Relaxed surfaces of Nb3Zn3C (Fd-3m)

Miller indices refer to the conventional cell with roughly a = 11.7 Å. A slab's termination, or an adsorbate's site, needn't be the most stable one. Unless it was free, the lattice is the bulk crystal's, which may come from another functional.

A (111) slab (8 C, 24 Nb and 24 Zn atoms), relaxed in r2SCAN with the first 18 atoms held:
56
Lattice="8.2871 0 0 -4.1436 7.1768 0 0 0 28.3128" pbc="T T F"
Nb 2.072 1.861 12.841
Zn -0.718 1.977 12.758
Zn 4.862 1.977 12.758
Nb 0.576 4.452 12.841
Nb 3.568 4.452 12.841
Zn 2.072 6.81 12.758
Zn -2.072 5.981 13.345
Zn 0 0 14.156
Zn 4.144 0 14.156
Zn -2.072 3.588 14.156
C 2.072 3.588 14.156
Zn 6.215 1.196 14.968
Nb 0.576 2.725 15.472
Nb 3.568 2.725 15.472
Nb 2.072 5.316 15.472
Zn 2.072 0.367 15.555
Zn -0.718 5.199 15.555
Zn 4.862 5.199 15.555
C -2.072 5.981 7.672
Zn 2.072 3.588 8.298
Zn 4.913 0.444 8.814
Zn 7.517 0.444 8.814
Nb 2.072 0.496 8.792
Zn 6.215 2.7 8.814
Nb -0.606 5.135 8.792
Nb 4.75 5.135 8.792
Nb 0.571 2.722 10.378
Nb 3.573 2.722 10.378
Nb 2.072 5.322 10.378
C 2.072 1.19 10.798
Zn 6.215 1.196 10.831
C -0.006 4.788 10.798
C 4.149 4.788 10.798
Nb -2.072 4.212 11.145
Nb -3.604 6.865 11.145
Nb -0.54 6.865 11.145
Nb 4.704 0.324 17.1
Nb 7.726 0.324 17.1
Nb 6.215 2.941 17.1
C -0.017 2.383 17.55
C 4.16 2.383 17.55
Zn -2.072 5.981 17.553
C 2.072 6 17.55
Nb 2.072 1.869 17.901
Nb 0.583 4.448 17.901
Nb 3.561 4.448 17.901
Nb -0.603 2.044 19.543
Nb 4.747 2.044 19.543
Nb 2.072 6.677 19.543
Zn -2.072 4.416 19.56
Zn -3.427 6.763 19.56
Zn -0.716 6.763 19.56
Zn 2.072 3.588 20.159
Zn 2.072 1.294 20.724
Zn 0.085 4.735 20.724
Zn 4.058 4.735 20.724

A (111) slab (8 C, 24 Nb and 24 Zn atoms), relaxed in r2SCAN with the first 21 atoms held:
56
Lattice="8.2871 0 0 -4.1436 7.1768 0 0 0 27.5011" pbc="T T F"
Nb 2.072 1.861 11.149
Nb 0.576 4.452 11.149
Nb 3.568 4.452 11.149
Nb -0.576 2.06 12.841
Nb 4.719 2.06 12.841
Zn -2.072 4.418 12.758
Nb 2.072 6.645 12.841
Zn -3.425 6.762 12.758
Zn -0.718 6.762 12.758
Zn 2.072 3.588 13.345
Zn 2.072 1.196 14.156
C 6.215 1.196 14.156
Zn 0 4.785 14.156
Zn 4.144 4.785 14.156
Zn -2.072 5.981 14.968
Nb 4.719 0.332 15.472
Nb 7.711 0.332 15.472
Nb 6.215 2.924 15.472
Zn 0.718 2.807 15.555
Zn 3.425 2.807 15.555
Zn 2.072 5.151 15.555
Zn 4.231 0.05 7.643
Zn 8.2 0.05 7.643
Zn 6.215 3.488 7.643
C 2.072 3.588 7.692
Zn 6.215 1.196 8.187
Nb 0.545 2.707 8.675
Nb 3.599 2.707 8.675
Nb 2.072 5.352 8.675
Zn 2.072 0.351 8.789
Zn -0.731 5.207 8.789
Zn 4.875 5.207 8.789
Nb 4.718 0.331 10.437
Nb 7.713 0.331 10.437
Nb 6.215 2.926 10.437
C 0.015 2.401 10.737
C 4.128 2.401 10.737
C 2.072 5.963 10.737
Zn -2.072 5.981 10.793
Nb 2.072 0.573 17.11
Nb -0.539 5.096 17.11
Nb 4.683 5.096 17.11
C -2.072 3.599 17.526
Zn 2.072 3.588 17.541
C -4.134 7.171 17.526
C -0.009 7.171 17.526
Nb -0.582 2.056 17.926
Nb 4.725 2.056 17.926
Nb 2.072 6.652 17.926
Nb -2.072 4.395 19.497
Nb -3.445 6.773 19.497
Nb -0.699 6.773 19.497
Zn 2.072 2.053 19.578
Zn 0.742 4.356 19.578
Zn 3.401 4.356 19.578
Zn 6.215 1.196 20.045

A (100) slab (8 C, 24 Nb and 24 Zn atoms), relaxed in r2SCAN with the first 21 atoms held:
56
Lattice="8.2871 0 0 0 8.2871 0 0 0 25.6857" pbc="T T F"
C 2.072 2.072 10.971
Zn 6.215 2.072 10.971
C 2.072 6.215 10.971
Zn 6.215 6.215 10.971
Zn 4.862 0 11.479
Zn 7.569 0 11.479
Nb 2.072 0 11.622
Nb 0.576 2.647 12.436
Nb 3.568 2.647 12.436
Nb 0.576 5.64 12.436
Nb 3.568 5.64 12.436
Nb 6.215 4.144 13.25
Zn 6.215 1.353 13.393
Zn 6.215 6.934 13.393
Zn 0 0 13.901
Zn 4.144 0 13.901
C 0 4.144 13.901
C 4.144 4.144 13.901
Zn 2.072 1.353 14.409
Zn 2.072 6.934 14.409
Nb 2.072 4.144 14.552
Nb 2.072 0 7.649
Zn 2.072 2.862 7.616
Zn 2.072 5.425 7.616
C 0.02 0 8.213
C 4.123 0 8.213
Zn 0.039 4.144 8.191
Zn 4.104 4.144 8.191
Zn 6.215 2.805 8.568
Zn 6.215 5.482 8.568
Nb 6.215 0 8.905
Nb 0.48 1.597 9.487
Nb 3.663 1.597 9.487
Nb 0.48 6.691 9.487
Nb 3.663 6.691 9.487
Nb 2.072 4.144 10.4
Zn 4.859 4.144 10.547
Zn 7.571 4.144 10.547
Nb 4.667 2.638 15.393
Nb 7.764 2.638 15.393
Nb 4.667 5.649 15.393
Nb 7.764 5.649 15.393
Nb 6.215 0 16.051
Zn 0.765 0 16.366
Zn 3.379 0 16.366
C 6.215 2.06 16.757
C 6.215 6.227 16.757
Zn 2.072 2.184 16.867
Zn 2.072 6.103 16.867
Nb 6.215 4.144 17.386
Zn 0.695 4.144 17.608
Zn 3.449 4.144 17.608
Nb 4.826 1.446 18.187
Nb 7.604 1.446 18.187
Nb 4.826 6.841 18.187
Nb 7.604 6.841 18.187

A (110) slab (12 C, 36 Nb and 36 Zn atoms), relaxed in r2SCAN with the first 40 atoms held:
84
Lattice="8.2871 0 0 0 11.7197 0 0 0 28.6476" pbc="T T F"
Nb 4.719 1.465 11.676
Nb 7.711 1.465 11.676
Nb 0.576 10.255 11.676
Nb 3.568 10.255 11.676
Zn 2.072 2.93 12.252
C 6.215 2.93 12.252
C 2.072 8.79 12.252
Zn 6.215 8.79 12.252
Nb 4.719 4.395 12.828
Nb 7.711 4.395 12.828
Nb 0.576 7.325 12.828
Nb 3.568 7.325 12.828
Zn 2.072 0.508 12.97
Zn 6.215 11.212 12.97
Zn 0 0 14.324
Zn 4.144 0 14.324
Nb 6.215 2.279 14.324
Zn 0.718 2.422 14.324
Zn 3.425 2.422 14.324
Nb 2.072 5.209 14.324
C 0 5.86 14.324
C 4.144 5.86 14.324
Nb 6.215 6.511 14.324
Zn 4.862 9.298 14.324
Zn 7.569 9.298 14.324
Nb 2.072 9.441 14.324
Zn 2.072 0.508 15.677
Zn 6.215 11.212 15.677
Nb 4.719 4.395 15.82
Nb 7.711 4.395 15.82
Nb 0.576 7.325 15.82
Nb 3.568 7.325 15.82
Zn 2.072 2.93 16.396
C 6.215 2.93 16.396
C 2.072 8.79 16.396
Zn 6.215 8.79 16.396
Nb 4.719 1.465 16.971
Nb 7.711 1.465 16.971
Nb 0.576 10.255 16.971
Nb 3.568 10.255 16.971
Zn 2.072 0.552 7.538
Zn 6.215 10.928 7.579
C 6.215 2.676 8.339
Nb 4.729 1.35 8.743
Nb 7.702 1.35 8.743
Nb 0.677 10.255 8.802
Nb 3.466 10.255 8.802
Zn 0.768 3.417 10.123
Zn 3.376 3.417 10.123
Zn 4.907 8.252 10.089
Zn 7.523 8.252 10.089
Nb 2.072 0.747 10.226
Nb 6.215 3.562 10.159
Nb 2.072 8.185 10.203
Nb 6.215 10.966 10.202
C 0.002 11.696 10.22
C 4.141 11.696 10.22
Zn 0.008 5.855 10.316
Zn 4.136 5.855 10.316
Zn 2.072 5.341 11.497
Zn 6.215 6.384 11.494
Zn 2.072 5.344 17.123
Zn 6.215 6.376 17.128
Zn 0.007 5.842 18.322
Zn 4.136 5.842 18.322
Nb 2.072 0.648 18.424
Zn 0.719 3.45 18.464
Zn 3.425 3.45 18.464
Nb 6.215 3.57 18.48
Nb 2.072 8.222 18.45
Zn 4.842 8.205 18.472
Zn 7.589 8.205 18.472
Nb 6.215 11.075 18.452
C 0.003 11.706 18.486
C 4.141 11.706 18.486
Nb 0.615 10.21 19.907
Nb 3.529 10.21 19.907
Nb 4.685 1.426 19.98
Nb 7.745 1.426 19.98
C 6.215 2.702 20.317
Zn 2.072 2.642 20.422
Zn 6.215 8.9 20.405
Zn 6.215 11.184 21.206
Zn 2.072 0.352 21.252

A (211) slab (20 C, 60 Nb and 60 Zn atoms), relaxed in r2SCAN with the first 52 atoms held:
140
Lattice="8.2871 0 0 0 20.2992 0 0 0 26.7414" pbc="T T F"
Nb 4.719 1.316 11.311
Nb 7.711 1.316 11.311
Zn 2.072 14.931 11.345
Nb 4.719 16.54 11.311
Nb 7.711 16.54 11.311
Zn 4.862 8.165 11.393
Zn 7.569 8.165 11.393
Nb 2.072 3.007 11.51
Nb 2.072 8.082 11.51
Zn 2.072 0 12.175
C 6.215 0 12.175
Zn 6.215 5.955 12.175
C 2.072 10.15 12.175
Zn 6.215 10.15 12.175
Zn 6.215 14.344 12.175
Nb 2.072 12.217 12.839
Nb 2.072 17.292 12.839
Nb 4.719 3.759 13.038
Nb 7.711 3.759 13.038
Zn 2.072 5.368 13.004
Zn 4.862 12.135 12.956
Zn 7.569 12.135 12.956
Nb 4.719 18.983 13.038
Nb 7.711 18.983 13.038
Zn 0 6.766 13.371
Zn 4.144 6.766 13.371
C 0 16.916 13.371
C 4.144 16.916 13.371
Zn 6.215 8.165 13.737
Nb 0.576 9.774 13.703
Nb 3.568 9.774 13.703
Nb 0.576 14.849 13.703
Nb 3.568 14.849 13.703
Zn 0.718 1.398 13.786
Zn 3.425 1.398 13.786
Nb 6.215 1.316 13.902
Nb 6.215 16.54 13.902
Zn 2.072 3.383 14.567
C 6.215 3.383 14.567
Zn 2.072 7.578 14.567
C 2.072 13.533 14.567
Zn 6.215 13.533 14.567
Zn 2.072 19.488 14.567
Nb 6.215 5.451 15.232
Nb 6.215 10.525 15.232
Zn 0.718 5.368 15.348
Zn 3.425 5.368 15.348
Nb 0.576 12.217 15.431
Nb 3.568 12.217 15.431
Nb 0.576 17.292 15.431
Nb 3.568 17.292 15.431
Zn 6.215 18.901 15.396
Zn 6.215 19.425 7.54
C 2.072 3.54 7.676
Zn 6.215 3.538 7.746
Nb 2.072 5.522 8.095
Zn 4.814 5.573 8.105
Zn 7.616 5.573 8.105
Nb 2.072 10.348 8.317
Zn 2.072 18.897 8.275
C 4.257 10.15 8.476
C 8.174 10.15 8.476
Nb 4.754 12.197 8.484
Nb 7.677 12.197 8.484
Nb 4.664 17.392 8.457
Nb 7.767 17.392 8.457
Zn 4.179 0.001 8.667
Zn 8.252 0.001 8.667
Zn 6.215 1.393 8.89
Nb 0.542 3.031 8.894
Nb 3.602 3.031 8.894
Zn 0.636 14.867 8.858
Zn 3.508 14.867 8.858
Nb 0.525 8.109 8.957
Nb 3.618 8.109 8.957
Nb 6.215 9.77 9.269
Nb 6.215 14.651 9.349
Zn 2.072 12.784 9.591
Zn 6.215 6.88 9.686
Zn 2.072 16.84 9.748
C 6.215 16.83 9.735
Zn 2.072 0.838 9.78
C 2.072 6.82 9.754
Nb 6.215 3.778 10.491
Nb 6.215 18.93 10.482
Nb 0.569 5.494 10.632
Nb 3.574 5.494 10.632
Zn 0.715 18.872 10.605
Zn 3.428 18.872 10.605
Nb 0.532 10.593 10.681
Nb 3.612 10.593 10.681
Zn 6.215 12.13 10.709
C 0.015 3.4 10.945
C 4.128 3.4 10.945
Zn 0.043 13.52 11.003
Zn 4.101 13.52 11.003
C 4.146 10.136 15.77
C 8.284 10.136 15.77
Zn 0.006 20.284 15.765
Zn 4.138 20.284 15.765
Nb 4.686 8.021 16.019
Nb 7.745 8.021 16.019
Zn 2.072 1.417 16.089
Nb 4.673 2.993 16.064
Nb 7.757 2.993 16.064
Zn 4.849 14.937 16.148
Zn 7.582 14.937 16.148
Nb 2.072 14.895 16.24
Nb 2.072 9.758 16.301
Zn 6.215 0.822 16.878
C 6.215 6.776 16.947
Zn 6.215 12.71 16.985
C 2.072 16.972 16.975
Zn 6.215 16.978 16.97
Zn 2.072 6.679 17.07
Nb 2.072 3.774 17.49
Nb 2.072 19.079 17.734
Nb 4.695 5.503 17.796
Nb 7.736 5.503 17.796
Nb 4.792 10.437 17.766
Nb 7.639 10.437 17.766
Zn 2.072 12.023 17.881
Zn 4.84 18.983 17.882
Zn 7.591 18.983 17.882
Zn 0.041 13.499 18.09
Zn 4.102 13.499 18.09
C 0.082 3.488 18.264
C 4.061 3.488 18.264
Nb 0.524 16.433 18.27
Nb 3.62 16.433 18.27
Nb 0.523 1.38 18.351
Nb 3.621 1.38 18.351
Nb 6.215 3.156 18.48
Zn 0.735 8.183 18.538
Zn 3.409 8.183 18.538
Nb 6.215 8.153 18.536
Zn 6.215 14.932 18.474
C 2.072 0.295 19.074
Zn 2.072 14.385 19.185
Zn 6.215 0.599 19.367

A (111) slab (8 C, 24 Nb and 24 Zn atoms), relaxed in RPBE with the first 28 atoms held:
56
Lattice="8.3883 0 0 -4.1942 7.2645 0 0 0 27.638" pbc="T T F"
Zn 4.285 0.052 6.319
Zn 8.298 0.052 6.319
Zn 6.291 3.528 6.319
C 2.097 3.632 6.479
Zn 6.291 1.211 6.957
Zn 2.097 0.369 7.535
Nb 0.561 2.745 7.476
Nb 3.633 2.745 7.476
Zn -0.729 5.264 7.535
Zn 4.923 5.264 7.535
Nb 2.097 5.406 7.476
Nb 4.79 0.344 9.225
Nb 7.793 0.344 9.225
Nb 6.291 2.945 9.225
C 0.011 2.428 9.544
C 4.183 2.428 9.544
C 2.097 6.041 9.544
Zn -2.097 6.054 9.574
Nb 2.097 1.894 9.937
Nb 0.592 4.501 9.937
Nb 3.602 4.501 9.937
Nb -0.592 2.08 11.65
Nb 4.786 2.08 11.65
Zn -2.097 4.455 11.568
Nb 2.097 6.737 11.65
Zn -3.482 6.853 11.568
Zn -0.712 6.853 11.568
Zn 2.097 3.632 12.149
Zn 2.097 1.213 12.998
C 6.291 1.211 12.983
Zn 0.002 4.842 12.998
Zn 4.192 4.842 12.998
Zn -2.097 6.054 13.83
Nb 4.784 0.341 14.328
Nb 7.798 0.341 14.328
Nb 6.291 2.951 14.328
Zn 0.705 2.828 14.432
Zn 3.49 2.828 14.432
Zn 2.097 5.24 14.432
Nb 2.097 0.574 15.99
Nb -0.551 5.161 15.99
Nb 4.745 5.161 15.99
C -2.097 3.642 16.397
Zn 2.097 3.632 16.449
C -4.185 7.259 16.397
C -0.009 7.259 16.397
Nb -0.609 2.07 16.801
Nb 4.803 2.07 16.801
Nb 2.097 6.757 16.801
Nb -2.097 4.456 18.375
Nb -3.481 6.852 18.375
Nb -0.714 6.852 18.375
Zn 2.097 2.064 18.552
Zn 0.739 4.416 18.552
Zn 3.455 4.416 18.552
Zn 6.291 1.211 19.001

A (111) slab with H added as an adsorbate (8 C, 1 H, 24 Nb and 24 Zn atoms), relaxed in RPBE with the first 28 atoms held:
57
Lattice="8.3883 0 0 -4.1942 7.2645 0 0 0 27.638" pbc="T T F"
Zn 4.285 0.052 6.319
Zn 8.298 0.052 6.319
Zn 6.291 3.528 6.319
C 2.097 3.632 6.479
Zn 6.291 1.211 6.957
Zn 2.097 0.369 7.535
Nb 0.561 2.745 7.476
Nb 3.633 2.745 7.476
Zn -0.729 5.264 7.535
Zn 4.923 5.264 7.535
Nb 2.097 5.406 7.476
Nb 4.79 0.344 9.225
Nb 7.793 0.344 9.225
Nb 6.291 2.945 9.225
C 0.011 2.428 9.544
C 4.183 2.428 9.544
C 2.097 6.041 9.544
Zn -2.097 6.054 9.574
Nb 2.097 1.894 9.937
Nb 0.592 4.501 9.937
Nb 3.602 4.501 9.937
Nb -0.592 2.08 11.65
Nb 4.786 2.08 11.65
Zn -2.097 4.455 11.568
Nb 2.097 6.737 11.65
Zn -3.482 6.853 11.568
Zn -0.712 6.853 11.568
Zn 2.097 3.632 12.149
Zn 2.097 1.209 13.001
C 6.291 1.211 12.983
Zn -0.002 4.845 13.001
Zn 4.196 4.845 13.001
Zn -2.097 6.055 13.85
Nb 4.781 0.34 14.322
Nb 7.801 0.34 14.322
Nb 6.291 2.956 14.323
Zn 0.701 2.828 14.43
Zn 3.493 2.828 14.43
Zn 2.097 5.245 14.429
Nb 2.097 0.583 16.016
Nb -0.546 5.159 16.016
Nb 4.74 5.159 16.016
C -0.001 0.002 16.388
C 4.196 0.002 16.388
C -2.097 3.632 16.387
Zn 2.097 3.634 16.425
Nb -0.612 2.069 16.806
Nb 4.806 2.069 16.806
Nb 2.097 6.762 16.806
Nb -2.097 4.457 18.381
Nb -3.481 6.855 18.381
Nb -0.714 6.855 18.381
Zn 2.097 2.085 18.545
Zn 0.755 4.41 18.544
Zn 3.439 4.41 18.544
Zn 6.291 1.213 18.99
H -2.097 6.057 19.686

A (111) slab with H added as an adsorbate (8 C, 1 H, 24 Nb and 24 Zn atoms), relaxed in RPBE with the first 28 atoms held:
57
Lattice="8.3883 0 0 -4.1942 7.2645 0 0 0 27.638" pbc="T T F"
Zn 6.291 1.211 6.148
Zn 2.097 2.065 6.591
Zn 0.739 4.416 6.591
Zn 3.455 4.416 6.591
Nb -2.097 4.456 6.766
Nb -3.481 6.853 6.766
Nb -0.714 6.853 6.766
Nb -0.607 2.071 8.346
Nb 4.801 2.071 8.346
Nb 2.097 6.754 8.346
C -2.097 3.644 8.743
Zn 2.097 3.632 8.699
C -4.184 7.259 8.743
C -0.01 7.259 8.743
Nb 2.097 0.575 9.151
Nb -0.551 5.161 9.151
Nb 4.745 5.161 9.151
Zn 0.712 2.833 10.727
Zn 3.482 2.833 10.727
Zn 2.097 5.231 10.727
Nb 4.786 0.342 10.809
Nb 7.796 0.342 10.809
Nb 6.291 2.949 10.809
Zn -2.097 6.054 11.309
Zn 2.097 1.211 12.149
C 6.291 1.211 12.149
Zn 0 4.843 12.149
Zn 4.194 4.843 12.149
Zn 2.097 3.632 13.004
Nb -0.578 2.087 13.479
Nb 4.773 2.087 13.479
Nb 2.097 6.721 13.479
Zn -2.097 4.457 13.569
Zn -3.48 6.852 13.571
Zn -0.714 6.852 13.571
Nb 2.097 1.884 15.195
Nb 0.581 4.508 15.196
Nb 3.614 4.508 15.196
C 0.019 2.434 15.586
C 4.175 2.434 15.586
C 2.097 6.031 15.585
Zn -2.097 6.053 15.563
Nb 4.799 0.35 15.896
Nb 7.783 0.35 15.896
Nb 6.291 2.934 15.895
Zn 2.097 0.357 17.594
Nb 0.552 2.741 17.63
Nb 3.642 2.741 17.63
Zn -0.74 5.27 17.599
Zn 4.934 5.27 17.599
Nb 2.097 5.417 17.63
Zn 6.291 1.213 18.164
Zn 4.29 0.058 18.808
Zn 8.292 0.058 18.808
Zn 6.291 3.523 18.815
C 2.097 3.633 18.777
H 2.097 3.649 19.886
